Relaxed point defects in RbErZnTe3 (Cmcm)

Each is one defect in a periodic cell, named by the atoms that it adds and removes. Nearby atoms may have rearranged, and its site needn't be the most stable one. Unless it was free, the lattice is the bulk crystal's, which may come from another functional.

One Te vacancy (Er8Rb8Te23Zn8, charge +2), relaxed in r2SCAN+rVV10:
47
Lattice="6.5192 -7.9925 0 10.8654 7.9925 0 -2.1731 -7.9925 11.5067" pbc="T T T"
Er 4.382 -0.036 0.009
Er 8.663 -0.014 0.013
Er 0.102 -0.105 0.053
Er 12.929 -0.079 0.058
Te 15.217 1.903 0.513
Te 8.719 -6.002 0.613
Te 10.848 2.023 0.647
Te 6.518 2.036 0.669
Rb 6.475 -3.948 2.59
Rb 2.243 -3.958 2.705
Zn 4.36 -7.41 2.808
Zn 8.65 -7.362 2.849
Te 6.532 -9.059 2.892
Rb 10.866 -3.98 2.868
Te 8.691 -1.023 2.94
Te 13.037 -1.046 2.892
Zn 6.533 0.638 2.885
Zn 10.895 0.622 2.858
Rb 8.681 4.009 2.9
Te 4.347 -0.987 2.959
Te 4.355 -5.957 5.011
Te 8.514 -5.818 5.025
Te 11.025 2.154 5.035
Te 13.034 -6.079 5.196
Er 10.571 -7.731 5.673
Er 8.979 0.241 5.661
Er 2.24 -8.016 5.763
Er 6.46 -8.025 5.765
Te 4.353 -10.077 6.411
Te 2.245 -2.016 6.394
Te 10.812 -2.036 6.379
Rb 6.542 -12.036 8.626
Zn 4.346 -8.646 8.636
Te 2.178 -7.013 8.635
Te 6.505 -6.987 8.634
Te 10.787 -6.977 8.602
Rb 13.049 -4.067 8.592
Zn 10.93 -0.721 8.649
Te 8.773 0.977 8.595
Zn 8.632 -8.679 8.658
Rb 4.285 -4.078 8.685
Rb 8.697 -4.032 8.681
Zn 13.03 -8.059 9.28
Te 6.5 -2.098 10.818
Te 0.057 -10.113 10.856
Te 4.353 -10.063 10.851
Te 8.63 -10.084 10.871

One Te vacancy (Er8Rb8Te23Zn8, charge -2), relaxed in r2SCAN+rVV10:
47
Lattice="6.5192 -7.9925 0 10.8654 7.9925 0 -2.1731 -7.9925 11.5067" pbc="T T T"
Er 6.488 -7.936 0.047
Er 8.725 0.046 0.047
Er 13.03 -0.012 0.439
Te 8.722 -5.911 0.645
Te 4.354 -5.94 0.689
Te 6.505 2.068 0.665
Te 10.843 2.059 0.685
Te 6.591 -8.983 2.869
Zn 8.72 -7.369 2.86
Rb 2.178 -3.971 2.877
Rb 6.495 -3.975 2.874
Rb 10.912 -3.794 2.881
Te 4.347 -0.998 2.875
Te 8.618 -1.001 2.878
Zn 11.269 0.219 2.875
Zn 14.804 0.202 2.884
Zn 6.494 0.619 2.889
Rb 8.695 4.146 2.869
Te 4.358 -5.929 5.069
Te 8.718 -5.922 5.088
Te 13.029 -5.905 5.097
Te 10.843 2.059 5.057
Er 13.04 -0.005 5.321
Er 6.491 -7.938 5.702
Er 8.726 0.051 5.705
Er 10.882 -7.951 5.819
Te 4.325 -10.027 6.322
Te 10.897 -2.028 6.331
Te 2.184 -1.995 6.432
Te 6.541 -2.001 6.441
Te 2.168 -7.007 8.499
Rb 6.519 -12.027 8.558
Zn 4.321 -8.61 8.551
Te 6.528 -6.999 8.63
Rb 4.35 -4.045 8.615
Rb 13.033 -4.047 8.647
Zn 10.885 -0.629 8.571
Te 8.695 1.004 8.629
Zn 8.725 -8.625 8.696
Rb 8.69 -4.036 8.684
Zn 6.503 -0.623 8.699
Te 10.867 -7.011 8.763
Te -0.008 -9.988 10.832
Te 4.351 -9.992 10.806
Te 8.712 -10.039 10.928
Te 6.485 -2.024 10.936
Er 2.172 -7.956 11.439

One Te vacancy (Er8Rb8Te23Zn8, charge -1, atomic moments summing to 0.5 μB), relaxed in r2SCAN+rVV10:
47
Lattice="6.5192 -7.9925 0 10.8654 7.9925 0 -2.1731 -7.9925 11.5067" pbc="T T T"
Er 8.725 0.017 0.046
Er 6.483 -7.948 0.055
Er 13.042 0.038 0.093
Te 4.315 -5.937 0.697
Te 8.709 -5.945 0.668
Te 6.518 2.034 0.66
Te 10.89 2.026 0.705
Te 6.427 -8.969 2.873
Zn 8.644 -7.417 2.873
Rb 2.133 -3.868 2.875
Rb 6.537 -3.945 2.885
Rb 10.915 -3.872 2.882
Te 4.358 -1.012 2.877
Te 8.771 -0.996 2.872
Zn 11.553 0.394 2.88
Zn 14.521 0.416 2.872
Zn 6.581 0.582 2.878
Rb 8.687 4.086 2.861
Te 4.313 -5.949 5.049
Te 10.884 2.049 5.048
Te 8.706 -5.949 5.085
Te 13.042 -5.945 5.088
Er 6.491 -7.955 5.699
Er 8.735 0.025 5.697
Er 13.034 0.043 5.66
Er 4.36 0.005 5.758
Te 4.315 -10.023 6.354
Te 2.168 -2.01 6.414
Te 6.552 -2.022 6.413
Te 10.905 -2.039 6.373
Rb 6.517 -12.028 8.575
Zn 4.34 -8.62 8.6
Te 2.172 -6.986 8.588
Te 6.52 -6.985 8.628
Rb 4.348 -4.04 8.583
Zn 10.868 -0.633 8.613
Te 8.692 1.003 8.628
Zn 8.698 -8.619 8.656
Te 10.868 -6.988 8.677
Rb 8.694 -4.039 8.662
Rb 13.038 -4.048 8.676
Zn 6.519 -0.634 8.656
Te 4.357 -10.017 10.835
Te -0.027 -10.003 10.855
Te 8.725 -10.039 10.892
Te 6.489 -2.031 10.899
Er 2.167 -7.992 11.501

One Te vacancy (Er8Rb8Te23Zn8, charge -3, atomic moments summing to 0.5 μB), relaxed in r2SCAN+rVV10:
47
Lattice="6.5192 -7.9925 0 10.8654 7.9925 0 -2.1731 -7.9925 11.5067" pbc="T T T"
Er 6.464 -7.926 0.056
Er 8.739 0.042 0.054
Er 13.027 -0.036 0.555
Te 4.365 -5.922 0.653
Te 8.724 -5.914 0.659
Te 6.501 2.062 0.656
Te 10.821 2.067 0.662
Te 6.606 -8.99 2.876
Zn 8.724 -7.374 2.873
Rb 2.178 -4.025 2.873
Rb 6.493 -3.984 2.887
Rb 10.941 -3.761 2.867
Te 4.342 -1.009 2.875
Te 8.598 -1.015 2.872
Zn 11.304 0.252 2.881
Zn 14.763 0.257 2.883
Zn 6.487 0.61 2.873
Rb 8.675 4.166 2.877
Te 4.378 -5.911 5.112
Te 8.73 -5.921 5.093
Te 13.031 -5.915 5.083
Te 10.834 2.076 5.085
Er 13.039 -0.028 5.21
Er 6.479 -7.938 5.695
Er 8.756 0.059 5.697
Er 10.892 -7.954 5.831
Te 4.324 -10.019 6.332
Te 10.912 -2.029 6.317
Te 2.182 -2 6.413
Te 6.561 -2.004 6.445
Rb 6.524 -12.029 8.547
Te 2.168 -7.016 8.498
Zn 4.325 -8.611 8.558
Te 6.528 -6.993 8.629
Rb 4.345 -4.043 8.602
Rb 13.029 -4.045 8.641
Zn 10.882 -0.635 8.556
Te 8.689 0.99 8.631
Zn 8.721 -8.623 8.678
Rb 8.695 -4.038 8.711
Zn 6.498 -0.641 8.716
Te 10.868 -7.018 8.763
Te -0.024 -9.984 10.83
Te 4.352 -10 10.814
Te 8.714 -10.029 10.905
Te 6.468 -2.02 10.964
Er 2.17 -7.957 11.427

One Er vacancy (Er7Rb8Te24Zn8, charge -3), relaxed in r2SCAN+rVV10:
47
Lattice="6.5192 -7.9925 0 10.8654 7.9925 0 -2.1731 -7.9925 11.5067" pbc="T T T"
Er 4.219 -0.002 0.001
Te 6.53 2.02 0.644
Te 10.861 2.009 0.635
Te 8.797 -5.864 0.668
Te 15.121 2.132 0.653
Te 6.517 -8.977 2.838
Zn 4.427 -7.329 2.756
Zn 8.625 -7.346 2.775
Rb 6.514 -4.006 2.774
Rb 2.133 -3.903 2.812
Rb 8.722 4.081 2.764
Rb 10.885 -3.943 2.889
Te 4.347 -1.021 2.886
Te 8.692 -1.026 2.891
Te 13.051 -1.009 2.883
Zn 6.516 0.61 2.852
Zn 10.872 0.605 2.851
Te 4.331 -5.957 5.079
Te 8.687 -5.964 5.094
Te 13.042 -5.943 5.064
Te 10.868 2.052 5.06
Er 6.51 -8.021 5.653
Er 4.346 0.002 5.748
Er 2.174 -7.99 5.751
Er 8.7 0.033 5.847
Te 4.343 -10.04 6.444
Te 2.169 -2.043 6.438
Te 6.522 -2.024 6.411
Te 10.88 -2.03 6.422
Te 2.162 -6.979 8.62
Te 6.521 -6.961 8.609
Te 10.867 -6.967 8.61
Rb 4.327 -4.042 8.616
Rb 6.49 -12.066 8.741
Zn 4.342 -8.592 8.652
Zn 8.696 -8.595 8.651
Rb 13.079 -4.083 8.693
Rb 8.696 -3.98 8.728
Zn 10.781 -0.659 8.745
Zn 6.586 -0.649 8.73
Te 8.689 0.989 8.662
Te 0.092 -10.115 10.849
Te 6.412 -2.127 10.84
Te 4.35 -9.994 10.869
Te 8.681 -10.005 10.858
Er 6.52 -7.989 11.503
Er 10.993 -7.984 11.5

One Er vacancy (Er7Rb8Te24Zn8, charge -2, atomic moments summing to 0.6 μB), relaxed in r2SCAN+rVV10:
47
Lattice="6.5192 -7.9925 0 10.8654 7.9925 0 -2.1731 -7.9925 11.5067" pbc="T T T"
Er 4.273 0.012 0.01
Te 8.752 -5.928 0.647
Te 6.537 2.048 0.65
Te 10.863 2.03 0.648
Te 15.168 2.088 0.61
Te 6.509 -8.943 2.832
Zn 8.648 -7.355 2.813
Zn 4.394 -7.326 2.79
Rb 6.524 -4.007 2.795
Rb 2.134 -3.91 2.839
Rb 8.721 4.083 2.823
Rb 10.875 -3.948 2.886
Te 4.361 -1.019 2.887
Te 8.692 -1.025 2.886
Te 13.041 -1.006 2.878
Zn 6.529 0.622 2.859
Zn 10.865 0.611 2.862
Te 8.696 -5.953 5.096
Te 4.322 -5.94 5.08
Te 13.039 -5.941 5.072
Te 10.868 2.05 5.069
Er 6.514 -8.015 5.664
Er 2.173 -7.991 5.752
Er 10.864 -7.989 5.751
Er 8.697 0.026 5.837
Te 4.343 -10.039 6.433
Te 2.173 -2.047 6.433
Te 6.513 -2.034 6.403
Te 10.888 -2.048 6.423
Zn 4.348 -8.599 8.639
Zn 8.684 -8.609 8.645
Te 2.171 -6.982 8.625
Te 6.52 -6.964 8.616
Te 10.852 -6.968 8.615
Rb 4.335 -4.039 8.62
Rb 6.492 -12.07 8.684
Rb 13.077 -4.077 8.668
Rb 8.687 -3.981 8.708
Zn 10.817 -0.662 8.713
Zn 6.563 -0.633 8.685
Te 8.701 0.957 8.668
Te 0.04 -10.072 10.895
Te 4.349 -10.016 10.854
Te 8.674 -10.035 10.853
Te 6.459 -2.057 10.854
Er 6.519 -7.989 11.505
Er 10.938 -7.998 11.491

One interstitial Te atom (Er8Rb8Te25Zn8, charge -2), loosely relaxed in r2SCAN+rVV10:
49
Lattice="6.5192 -7.9925 0 10.8654 7.9925 0 -2.1731 -7.9925 11.5067" pbc="T T T"
Er 8.67 -0.162 0.077
Er 13.318 0.482 0.058
Te 10.593 2.036 0.498
Te 8.852 -6.034 0.585
Te 6.439 1.858 0.687
Te 2.955 -5.283 1.979
Rb 6.305 -4.218 2.705
Te 6.284 -8.597 2.796
Rb 10.886 -3.969 2.832
Te 8.466 -1.326 2.797
Zn 6.4 0.356 2.848
Zn 11.683 1.403 2.82
Rb 8.6 3.985 2.767
Zn 8.685 -7.331 2.854
Te 4.145 -1.179 2.923
Te 13.035 -1.009 2.851
Zn 4.107 -7.155 3.28
Rb 1.347 -3.369 3.988
Te 6.504 1.863 5.002
Te 8.685 -5.908 5.076
Te 10.665 1.803 5.179
Te 4.223 -5.898 5.574
Er 8.597 -0.356 5.575
Er 12.959 -0.116 5.739
Er 10.809 -8.02 5.774
Er 6.467 -7.844 5.817
Te 4.446 -10.056 6.292
Te 10.879 -2.292 6.268
Te 6.357 -2.186 6.463
Te 8.637 -9.865 6.776
Rb 13.162 -4.109 8.202
Te 8.841 0.794 8.337
Zn 10.899 -0.897 8.518
Zn 4.378 -8.677 8.562
Te 2.14 -7.164 8.643
Te 10.908 -6.873 8.583
Zn 6.533 -0.614 8.606
Te 6.479 -6.96 8.722
Rb 8.622 -4.055 8.671
Rb 6.559 -12.132 8.78
Zn 8.741 -8.409 8.934
Rb 4.269 -4.082 8.884
Te 4.358 -10.136 10.733
Te 10.91 -2.248 10.766
Te 6.494 -1.937 10.876
Te 8.868 -9.923 11.023
Te 13.714 -5.821 11.138
Er 8.832 -0.076 11.311
Er 2.158 -8.203 11.505

One interstitial Te atom (Er8Rb8Te25Zn8, charge -1, atomic moments summing to 0.6 μB), loosely relaxed in r2SCAN+rVV10:
49
Lattice="6.5192 -7.9925 0 10.8654 7.9925 0 -2.1731 -7.9925 11.5067" pbc="T T T"
Er 4.346 -0.171 0.013
Er 13.216 0.327 0.023
Er 8.651 -0.137 0.078
Te 10.624 2.05 0.506
Te 8.796 -6.047 0.595
Te 6.441 1.902 0.682
Te 3.135 -5.396 1.856
Te 6.323 -8.693 2.83
Rb 6.372 -4.144 2.762
Rb 10.85 -3.973 2.835
Te 8.526 -1.232 2.83
Zn 11.626 1.259 2.769
Rb 8.625 3.984 2.805
Zn 8.695 -7.338 2.869
Te 4.203 -1.141 2.916
Te 13.026 -1.047 2.886
Zn 6.439 0.423 2.857
Zn 4.154 -7.261 3.289
Rb 1.587 -3.419 3.847
Te 6.478 1.927 5.024
Te 8.674 -5.909 5.084
Te 10.721 1.884 5.135
Te 4.236 -5.897 5.513
Er 8.58 -0.234 5.606
Er 10.802 -8.012 5.767
Er 6.47 -7.863 5.835
Er 12.96 -0.089 5.775
Te 4.416 -10.035 6.326
Te 10.825 -2.195 6.316
Te 6.375 -2.15 6.44
Te 8.621 -9.893 6.711
Rb 13.096 -4.065 8.189
Te 8.786 0.841 8.444
Zn 4.354 -8.674 8.597
Te 10.87 -6.91 8.587
Rb 8.616 -4.053 8.645
Zn 10.889 -0.846 8.584
Zn 6.488 -0.648 8.605
Rb 6.543 -12.104 8.736
Te 2.125 -7.128 8.664
Te 6.465 -6.958 8.723
Rb 4.265 -4.065 8.832
Zn 8.697 -8.451 8.876
Te 4.342 -10.137 10.77
Te 10.926 -2.256 10.802
Te 6.483 -1.99 10.867
Te 8.822 -9.948 10.992
Te 13.624 -5.845 11.108
Er 8.846 -0.161 11.368

One interstitial Rb atom (Er8Rb9Te24Zn8, charge +1), loosely relaxed in r2SCAN+rVV10:
49
Lattice="6.5192 -7.9925 0 10.8654 7.9925 0 -2.1731 -7.9925 11.5067" pbc="T T T"
Te 8.771 -6.075 0.621
Te 15.085 1.913 0.598
Te 6.474 2.051 0.625
Te 10.798 2.052 0.644
Rb 6.49 -3.747 1.311
Te 6.499 -9.054 2.837
Zn 8.696 -7.468 2.845
Zn 4.292 -7.437 2.843
Rb 2.127 -3.994 2.85
Rb 10.827 -3.974 2.848
Te 4.385 -1.104 2.836
Te 8.604 -1.051 2.837
Te 12.939 -1.05 2.833
Zn 6.478 0.629 2.841
Zn 10.789 0.603 2.841
Rb 8.633 4.044 2.845
Rb 6.492 -3.759 4.356
Te 10.786 2.05 5.038
Te 4.221 -6.072 5.084
Te 8.756 -6.071 5.062
Te 12.985 -5.947 5.061
Er 6.513 -8.053 5.692
Er 12.899 -0.056 5.695
Er 4.361 -0.03 5.776
Er 8.651 0.069 5.769
Te 4.286 -10.029 6.245
Te 2.198 -2.078 6.366
Te 10.74 -2.063 6.385
Te 6.523 -1.814 6.849
Zn 4.295 -8.32 8.233
Rb 6.486 -11.978 8.401
Te 2.049 -6.901 8.538
Te 6.546 -6.881 8.515
Rb 12.967 -4.038 8.459
Zn 8.64 -8.645 8.582
Te 10.74 -6.909 8.644
Zn 10.806 -0.635 8.601
Rb 4.284 -4.046 8.735
Te 8.71 1.12 8.68
Rb 8.661 -3.994 8.785
Zn 6.463 -0.333 8.956
Te 4.34 -9.798 10.343
Te 8.555 -10.059 10.806
Te 10.882 -2.063 10.815
Te 6.446 -2.034 10.948
Er 2.195 -8.015 11.404
Er 6.478 -7.922 11.424
Er 10.717 -8.052 11.484
Er 8.683 -0.058 11.495

One interstitial Er atom (Er9Rb8Te24Zn8, charge +3), loosely relaxed in r2SCAN+rVV10:
49
Lattice="6.5192 -7.9925 0 10.8654 7.9925 0 -2.1731 -7.9925 11.5067" pbc="T T T"
Er 6.477 -7.938 0.003
Er 8.82 0.123 0.03
Er 4.362 -3.085 0.615
Te 8.598 -5.847 0.705
Te 6.595 2.117 0.659
Te 10.945 2.115 0.701
Te 15.15 2.018 0.759
Te 6.508 -8.995 2.841
Te 4.34 -1.075 2.763
Te 8.726 -1.051 2.816
Te 13.038 -1.009 2.841
Zn 6.624 0.592 2.802
Zn 8.617 -7.341 2.878
Rb 10.902 -3.961 2.907
Zn 10.868 0.648 2.898
Rb 8.691 4.042 2.954
Zn 4.328 -7.416 3.053
Rb 1.976 -3.986 3.366
Rb 6.7 -3.981 3.393
Te 6.473 1.918 5.028
Te 8.806 -6.059 5.137
Te 4.346 -5.976 5.198
Te 10.767 1.959 5.17
Er 8.636 -0.087 5.733
Er 13.002 -0.044 5.691
Er 6.574 -8.023 5.763
Er 4.376 -0.117 5.847
Te 4.366 -10.04 6.334
Te 10.84 -2.097 6.357
Te 2.185 -2.099 6.453
Te 6.521 -2.13 6.482
Rb 13.054 -4.164 8.169
Zn 4.329 -8.504 8.423
Zn 10.89 -0.539 8.426
Rb 6.481 -12.033 8.572
Zn 8.683 -8.651 8.649
Te 6.527 -6.986 8.632
Te 10.871 -7.004 8.649
Te 2.161 -6.922 8.557
Rb 8.688 -4.085 8.647
Te 8.692 0.989 8.635
Rb 4.365 -4.039 8.708
Zn 6.526 -0.661 8.669
Te 4.357 -9.907 10.728
Te 10.851 -1.952 10.735
Te 8.622 -10.062 10.871
Te 6.537 -2.008 10.92
Er 2.158 -7.608 11.441
Er 10.769 -8.072 11.473

One interstitial Er atom (Er9Rb8Te24Zn8, charge +2, atomic moments summing to 0.8 μB), loosely relaxed in r2SCAN+rVV10:
49
Lattice="6.5192 -7.9925 0 10.8654 7.9925 0 -2.1731 -7.9925 11.5067" pbc="T T T"
Er 6.517 -7.926 0.005
Er 8.775 0.13 0.022
Er 4.373 -3.048 0.577
Te 6.571 2.117 0.643
Te 8.619 -5.842 0.684
Te 10.934 2.116 0.706
Te 4.299 -5.971 0.768
Te 6.524 -9.003 2.844
Zn 8.653 -7.339 2.842
Te 4.342 -1.088 2.821
Te 8.708 -1.045 2.82
Zn 6.585 0.602 2.782
Rb 10.891 -3.955 2.895
Te 13.027 -1.007 2.856
Zn 10.853 0.642 2.898
Rb 8.682 4.041 2.937
Zn 4.338 -7.432 3.035
Rb 1.985 -3.987 3.359
Rb 6.701 -3.984 3.377
Te 6.47 1.921 5.033
Te 8.804 -6.063 5.126
Te 4.354 -5.983 5.184
Te 10.761 1.971 5.164
Er 8.637 -0.079 5.732
Er 13.003 -0.027 5.719
Er 6.576 -8.026 5.758
Er 4.371 -0.132 5.815
Te 4.364 -10.033 6.334
Te 10.837 -2.079 6.367
Te 2.179 -2.107 6.467
Te 6.53 -2.127 6.486
Rb 13.045 -4.148 8.186
Zn 4.32 -8.492 8.439
Zn 10.9 -0.525 8.461
Rb 6.489 -12.031 8.599
Te 6.535 -6.97 8.62
Te 10.869 -7.005 8.641
Te 2.164 -6.906 8.572
Te 8.684 1.002 8.625
Zn 8.683 -8.642 8.653
Rb 8.687 -4.08 8.665
Rb 4.359 -4.035 8.74
Zn 6.528 -0.652 8.673
Te 4.438 -9.935 10.685
Te 10.78 -1.991 10.706
Te 8.633 -10.042 10.877
Te 6.538 -1.995 10.922
Er 10.78 -8.053 11.48
Er 2.159 -7.781 11.481

One interstitial Zn atom (Er8Rb8Te24Zn9, charge +2), relaxed in r2SCAN+rVV10:
49
Lattice="6.5192 -7.9925 0 10.8654 7.9925 0 -2.1731 -7.9925 11.5067" pbc="T T T"
Er 6.532 -7.84 0.025
Er 8.751 0.057 0.044
Zn 4.339 -3.006 0.478
Te 8.714 -5.87 0.697
Te 4.325 -5.703 0.69
Te 6.542 2.049 0.67
Te 10.845 2.135 0.679
Te 4.338 -1.161 2.744
Te 6.439 -8.93 2.835
Te 8.734 -1.063 2.847
Te 13.075 -0.901 2.813
Zn 6.56 0.529 2.824
Zn 8.671 -7.412 2.852
Rb 10.945 -3.934 2.931
Zn 10.854 0.67 2.887
Rb 8.646 4.059 2.944
Zn 4.325 -7.203 2.969
Rb 6.652 -3.996 3.198
Rb 1.997 -3.944 3.183
Te 6.487 1.904 5.049
Te 8.778 -6.061 5.093
Te 4.343 -5.923 5.22
Te 10.79 1.99 5.154
Er 8.676 -0.088 5.746
Er 13.021 -0.019 5.707
Er 6.542 -8.012 5.76
Er 4.361 -0.136 5.776
Te 4.351 -10.058 6.335
Te 2.161 -2.107 6.426
Te 10.88 -2.112 6.372
Te 6.531 -2.126 6.465
Rb 13.073 -4.158 8.347
Zn 4.286 -8.656 8.532
Zn 10.935 -0.667 8.54
Rb 6.529 -12.051 8.589
Zn 8.676 -8.652 8.621
Te 2.176 -6.99 8.599
Te 10.849 -6.987 8.583
Zn 6.531 -0.624 8.636
Te 8.749 0.967 8.63
Te 6.473 -7.045 8.651
Rb 8.645 -4.087 8.664
Rb 4.37 -4.029 8.742
Te 4.355 -10.084 10.818
Te 10.825 -2.065 10.842
Te 8.689 -10.008 10.873
Te 6.531 -1.878 10.932
Er 10.782 -7.911 11.457
Er 2.175 -7.824 11.468

Te in place of one Rb atom (Er8Rb7Te25Zn8, charge +1), loosely relaxed in r2SCAN+rVV10:
48
Lattice="6.5192 -7.9925 0 10.8654 7.9925 0 -2.1731 -7.9925 11.5067" pbc="T T T"
Er 4.422 -0.023 0.008
Te 6.485 2.096 0.642
Te 4.442 -5.881 0.711
Te 10.874 2.106 0.652
Te 8.643 -5.915 0.788
Rb 2.224 -3.935 2.836
Te 6.533 -9.127 2.865
Zn 8.834 -7.6 2.889
Zn 4.32 -7.52 2.852
Rb 10.795 -3.895 2.871
Te 4.485 -1.131 2.868
Te 8.659 -0.99 2.862
Te 12.973 -1.009 2.861
Zn 6.528 0.668 2.858
Zn 10.785 0.668 2.869
Rb 8.655 4.045 2.889
Te 6.565 -5.231 2.976
Te 4.387 -5.853 5.012
Te 8.651 -5.88 5.037
Te 12.991 -5.916 5.085
Te 10.884 2.091 5.092
Er 6.507 -8.002 5.72
Er 4.441 -0.075 5.73
Er 8.691 0.064 5.721
Er 12.972 -0.015 5.761
Te 4.331 -9.986 6.388
Te 2.192 -1.995 6.397
Te 6.57 -2.032 6.428
Te 10.838 -2.023 6.397
Rb 6.526 -11.98 8.591
Zn 4.363 -8.6 8.639
Zn 8.688 -8.553 8.611
Te 2.174 -6.965 8.629
Te 6.511 -6.926 8.593
Te 10.867 -6.894 8.597
Rb 4.337 -3.995 8.643
Rb 13.066 -3.98 8.598
Zn 6.522 -0.573 8.614
Zn 10.857 -0.594 8.611
Te 8.704 1.065 8.642
Rb 8.677 -3.982 8.704
Te 0.033 -9.993 10.842
Te 8.674 -9.975 10.829
Te 4.381 -10.013 10.85
Te 6.473 -1.974 10.856
Er 10.805 -7.957 11.493
Er 6.512 -7.924 11.503
Er 8.699 -0.038 11.482

Te in place of one Rb atom (Er8Rb7Te25Zn8, charge +3), relaxed in r2SCAN+rVV10:
48
Lattice="6.5192 -7.9925 0 10.8654 7.9925 0 -2.1731 -7.9925 11.5067" pbc="T T T"
Er 8.684 0.061 0.009
Te 6.459 2.074 0.644
Te 10.874 2.091 0.655
Te 4.554 -5.806 0.806
Te 8.533 -5.856 0.891
Zn 4.321 -7.526 2.848
Te 6.517 -9.078 2.863
Zn 8.801 -7.641 2.897
Te 6.582 -4.772 2.87
Rb 2.172 -3.929 2.859
Rb 10.869 -3.884 2.887
Te 4.474 -1.125 2.872
Te 8.645 -1.013 2.869
Te 12.994 -0.988 2.867
Zn 6.532 0.663 2.869
Zn 10.808 0.655 2.876
Rb 8.656 4.043 2.878
Te 8.537 -5.861 4.914
Te 4.558 -5.814 4.887
Te 12.995 -5.918 5.095
Te 10.892 2.092 5.091
Er 4.484 -0.077 5.742
Er 8.695 0.063 5.736
Er 6.523 -8.069 5.786
Er 12.918 -0.035 5.775
Te 4.295 -9.964 6.375
Te 2.227 -1.99 6.372
Te 6.589 -2.05 6.4
Te 10.829 -2.033 6.398
Rb 6.518 -12.001 8.513
Zn 4.348 -8.625 8.649
Zn 8.671 -8.587 8.616
Te 2.174 -6.959 8.642
Te 6.505 -6.957 8.6
Te 10.863 -6.949 8.61
Rb 4.352 -3.997 8.646
Rb 13.048 -4.016 8.594
Zn 6.534 -0.612 8.609
Zn 10.854 -0.608 8.616
Te 8.692 1.039 8.648
Rb 8.681 -4.007 8.736
Te 8.644 -10.012 10.833
Te 4.404 -10.055 10.865
Te 0.048 -9.978 10.867
Te 6.46 -1.96 10.88
Er 2.31 -8.087 11.493
Er 10.733 -8.017 11.484
Er 8.693 -0.071 11.46

Te in place of one Rb atom (Er8Rb7Te25Zn8, charge -1), loosely relaxed in r2SCAN+rVV10:
48
Lattice="6.5192 -7.9925 0 10.8654 7.9925 0 -2.1731 -7.9925 11.5067" pbc="T T T"
Er 8.725 -0.005 0.009
Er 13.072 -0.004 0.109
Er 4.479 -0.555 0.164
Te 8.862 -6.187 0.499
Te 4.492 -6.034 0.619
Te 6.484 1.909 0.623
Te 10.897 2.038 0.733
Te 4.973 -3.24 2.021
Zn 8.492 -7.207 2.83
Rb 10.741 -3.992 2.758
Rb 8.64 4.015 2.825
Te 6.485 -8.994 2.889
Zn 4.337 -7.31 2.912
Te 8.621 -1.072 2.884
Te 13.028 -1.023 2.931
Zn 10.785 0.56 2.918
Zn 6.614 0.726 2.938
Te 4.344 -0.734 3.144
Rb 1.903 -3.972 3.243
Te 4.321 -5.949 5.144
Te 8.678 -5.88 5.071
Te 13.087 -5.878 5.171
Te 10.807 1.942 5.178
Er 6.538 -7.919 5.748
Er 2.207 -8.021 5.841
Er 8.658 -0.078 5.769
Er 10.881 -7.848 5.984
Te 4.439 -10.056 6.299
Te 10.877 -2.107 6.368
Te 6.442 -2.03 6.449
Te 8.736 -9.944 6.489
Rb 6.659 -12.151 8.503
Zn 4.489 -8.626 8.501
Rb 8.653 -4.008 8.521
Rb 13.155 -4.028 8.539
Te 6.58 -6.897 8.635
Zn 10.866 -0.73 8.616
Te 8.721 0.964 8.641
Zn 8.72 -8.545 8.704
Te 2.221 -7.156 8.745
Rb 4.311 -4.082 8.663
Zn 6.521 -0.633 8.667
Te 10.901 -6.882 8.786
Te 4.635 -10.123 10.59
Te 10.828 -2.248 10.76
Te 8.749 -10.017 10.876
Te 6.511 -2.066 10.877
Er -2.049 -8.113 11.48

Te in place of one Rb atom (Er8Rb7Te25Zn8, charge -3), relaxed in r2SCAN+rVV10:
48
Lattice="6.5192 -7.9925 0 10.8654 7.9925 0 -2.1731 -7.9925 11.5067" pbc="T T T"
Er 4.31 0.014 0.082
Er 8.712 0.042 0.107
Te 8.624 -5.994 0.551
Te 15.242 1.947 0.615
Te 10.937 2.101 0.623
Te 6.499 2.088 0.675
Te 6.595 -9.045 2.862
Zn 4.403 -7.407 2.867
Zn 8.856 -7.309 2.854
Rb 2.449 -4.01 2.874
Rb 10.586 -3.991 2.886
Te 6.536 -3.646 2.897
Te 4.421 -1.097 2.87
Te 8.543 -1.148 2.867
Te 12.971 -1 2.875
Zn 6.495 0.628 2.869
Zn 10.617 0.676 2.891
Rb 8.708 4.085 2.874
Te 4.383 -6.048 5.126
Te 13.023 -5.907 5.068
Te 10.931 2.111 5.137
Te 8.633 -6.016 5.183
Er 8.716 0.034 5.633
Er 4.33 0.007 5.686
Er 6.531 -8.052 5.762
Er 2.196 -7.989 5.758
Te 6.545 -2.071 6.209
Te 2.197 -2.096 6.436
Te 10.874 -2.029 6.403
Te 4.339 -10.071 6.486
Rb 4.387 -4.055 8.524
Rb 8.678 -4.049 8.507
Zn 6.538 -0.691 8.452
Zn 8.716 -8.616 8.627
Te 2.187 -6.969 8.644
Te 10.878 -6.983 8.606
Zn 10.881 -0.596 8.621
Te 8.696 1.008 8.592
Rb 6.504 -12.031 8.726
Te 6.533 -7.011 8.667
Rb 13.063 -4.046 8.726
Zn 4.337 -8.673 8.771
Te 6.511 -2.074 10.756
Te 10.864 -2.074 10.808
Te 8.688 -10.031 10.855
Te 4.349 -10.036 11.007
Er 10.887 -8.004 11.499
Er 8.691 -0.04 11.473
